Relaxed surfaces of CaNbO3 (Pnma)

Miller indices refer to the conventional cell with roughly a = 5.6 Å, b = 7.8 Å, c = 5.5 Å. A slab's termination, or an adsorbate's site, needn't be the most stable one. Unless it was free, the lattice is the bulk crystal's, which may come from another functional.

A (001) slab (8 Ca, 8 Nb and 24 O atoms), relaxed in PBEsol:
40
Lattice="5.6296 0 0 0 7.8419 0 0 0 25.4009" pbc="T T F"
O 3.826 3.988 7.758
O 3.826 7.775 7.758
O 0.298 1.96 8.039
Ca 2.626 1.96 8.327
Nb 5.465 0.074 8.616
Nb 5.465 3.847 8.616
Ca 2.58 5.881 8.564
O 0.15 5.881 8.83
O 1.677 0.294 9.686
O 1.677 3.627 9.686
O 4.623 0.256 10.376
O 4.623 3.665 10.376
O 2.981 5.881 10.868
Nb 2.837 3.936 11.318
Ca 5.427 5.881 11.271
Nb 2.837 7.827 11.318
Ca 0.349 1.96 11.353
O 2.713 1.96 11.755
O 1.161 4.245 12.412
O 1.161 7.518 12.412
O 3.976 4.245 12.989
O 3.976 7.518 12.989
O 5.528 1.96 13.645
Ca 3.164 1.96 14.048
Nb 0.022 3.936 14.082
Ca 2.613 5.881 14.13
Nb 0.022 7.827 14.082
O 0.166 5.881 14.533
O 1.808 0.256 15.024
O 1.808 3.665 15.024
O 4.492 0.294 15.714
O 4.492 3.627 15.714
O 2.965 5.881 16.571
Nb 2.651 0.074 16.785
Nb 2.651 3.847 16.785
Ca 5.395 5.881 16.837
Ca 5.44 1.96 17.074
O 3.113 1.96 17.362
O 1.011 3.988 17.643
O 1.011 7.775 17.643

A (210) slab (16 Ca, 16 Nb and 48 O atoms), relaxed in PBEsol with the first 30 atoms held:
80
Lattice="5.4654 0 0 0 16.6635 0 0 0 25.4896" pbc="T T F"
O 4.374 1.664 11.122
Ca 2.682 7.537 11.098
O 3.824 9.996 11.122
Ca 0.051 15.869 11.098
Nb 0 5.592 11.484
Nb 2.733 13.924 11.484
O 1.641 1.188 11.845
O 1.091 9.52 11.845
Ca 2.783 3.648 11.87
Ca 5.415 11.98 11.87
O 0.459 3.795 12.28
O 2.273 12.127 12.28
O 3.824 5.654 12.681
O 4.374 13.986 12.681
Nb 0 1.902 12.809
Nb 2.733 10.234 12.809
O 1.091 6.481 12.936
O 1.641 14.813 12.936
O 5.006 0.009 13.337
O 3.192 8.34 13.337
Ca 2.682 0.156 13.747
Ca 0.051 8.488 13.747
O 3.824 2.615 13.772
O 4.374 10.947 13.772
Nb 2.733 6.543 14.133
Nb 0 14.875 14.133
O 1.091 2.139 14.495
Ca 5.415 4.599 14.519
O 1.641 10.471 14.495
Ca 2.783 12.931 14.519
O 3.54 5.968 7.316
O 4.658 14.299 7.316
O 1.011 4.458 7.944
Nb 2.809 7.663 7.878
O 1.721 12.79 7.944
Nb 5.389 15.995 7.878
O 4.049 0.535 8.611
Ca 0.007 6.456 8.592
O 4.149 8.867 8.611
Ca 2.725 14.787 8.592
Nb 2.616 4.95 8.749
Nb 0.117 13.282 8.749
O 1.273 0.122 9.059
O 1.46 8.454 9.059
Ca 0.057 2.794 9.213
Ca 2.676 11.125 9.213
O 2.31 2.842 9.655
O 0.423 11.173 9.655
O 4.389 4.739 9.965
O 3.809 13.071 9.965
Nb 2.785 0.98 10.101
Nb 5.413 9.311 10.101
O 1.695 5.499 10.433
O 1.037 13.831 10.433
O 5.021 7.407 10.773
O 3.177 15.739 10.773
O 2.216 4.781 14.974
O 0.517 13.113 14.974
O 4.396 6.492 15.326
O 3.802 14.824 15.326
O 1.548 7.432 15.521
O 1.184 15.764 15.521
Nb 2.702 2.924 15.615
Nb 0.031 11.256 15.615
O 3.179 0.985 15.954
O 5.019 9.317 15.954
O 4.338 3.554 16.282
O 3.86 11.886 16.282
Ca 5.458 1.455 16.517
Ca 2.74 9.786 16.517
Nb 5.195 7.502 16.76
Nb 3.003 15.834 16.76
O 1.631 3.011 17.09
O 1.102 11.343 17.09
Ca 2.504 5.752 17.206
Ca 0.229 14.084 17.206
O 3.563 7.768 17.599
O 4.635 16.1 17.599
O 0.622 6.472 17.958
O 2.111 14.804 17.958

A (120) slab (16 Ca, 16 Nb and 48 O atoms), relaxed in PBEsol:
80
Lattice="5.4654 0 0 0 13.7209 0 0 0 27.6188" pbc="T T F"
O 5.002 1.418 7.127
O 1.143 7.982 7.817
O 4.068 4.453 8.108
Ca 0.395 5.882 8.232
Ca 0.032 13.224 8.165
Nb 5.127 2.729 8.377
O 2.189 12.806 8.414
O 3.811 10.166 8.672
O 1.253 3.763 8.751
Nb 5.381 8.953 8.775
O 4.438 7.319 9.289
O 1.12 10.288 9.543
O 0.386 1.274 9.734
O 3.761 2.694 9.742
Nb 2.743 11.497 9.69
Nb 2.864 4.54 9.754
Ca 2.616 0.822 9.956
Ca 2.564 8.327 10.027
O 4.333 12.679 10.134
O 1.638 6.11 10.262
O 4.339 5.274 10.879
O 1.633 12.649 11.074
Nb 5.427 7.027 11.161
Nb 5.43 0.073 11.418
O 3.223 10.382 11.359
Ca 5.424 3.284 11.482
O 2.216 3.68 11.507
Ca 0.091 10.618 11.64
O 3.823 1.171 11.952
O 1.148 8.489 12.082
O 3.838 7.802 12.199
O 1.083 1.284 12.589
Ca 2.763 5.677 12.726
O 0.403 6.018 12.984
Nb 2.738 9.309 12.978
O 5.05 12.616 12.959
Nb 2.704 2.39 13.065
Ca 2.717 12.955 13.284
O 4.272 3.588 13.458
O 1.646 10.862 13.699
O 4.379 10.064 13.919
O 1.539 3.617 14.16
Ca 5.45 7.97 14.335
O 3.135 1.186 14.634
Nb 5.436 4.815 14.553
Nb 0.005 11.616 14.641
O 2.317 8.309 14.66
Ca 0.03 1.528 14.893
O 3.816 5.921 15.03
O 1.105 13.124 15.42
O 3.881 12.437 15.536
O 1.091 6.034 15.667
Ca 2.824 10.308 15.979
O 4.949 3.525 16.112
Ca 2.691 3.92 16.137
Nb 2.697 7.132 16.201
O 0.49 10.544 16.26
Nb 2.694 0.177 16.457
O 4.366 8.276 16.545
O 1.606 1.93 16.74
O 4.37 1.094 17.357
O 1.6 8.246 17.485
Ca 5.297 12.599 17.592
Ca 5.349 6.383 17.662
Nb 0.131 2.665 17.865
O 1.028 4.511 17.877
O 3.118 5.931 17.885
Nb 0.01 9.428 17.929
O 3.853 10.637 18.076
O 1.705 13.607 18.33
Nb 2.648 11.973 18.844
O 3.986 3.442 18.867
O 1.078 10.76 18.947
Nb 2.395 4.476 19.242
O 4.922 8.119 19.204
Ca 3.128 1.323 19.387
O 1.336 2.751 19.511
Ca 2.764 7.701 19.453
O 3.876 12.944 19.802
O 2.269 5.787 20.492
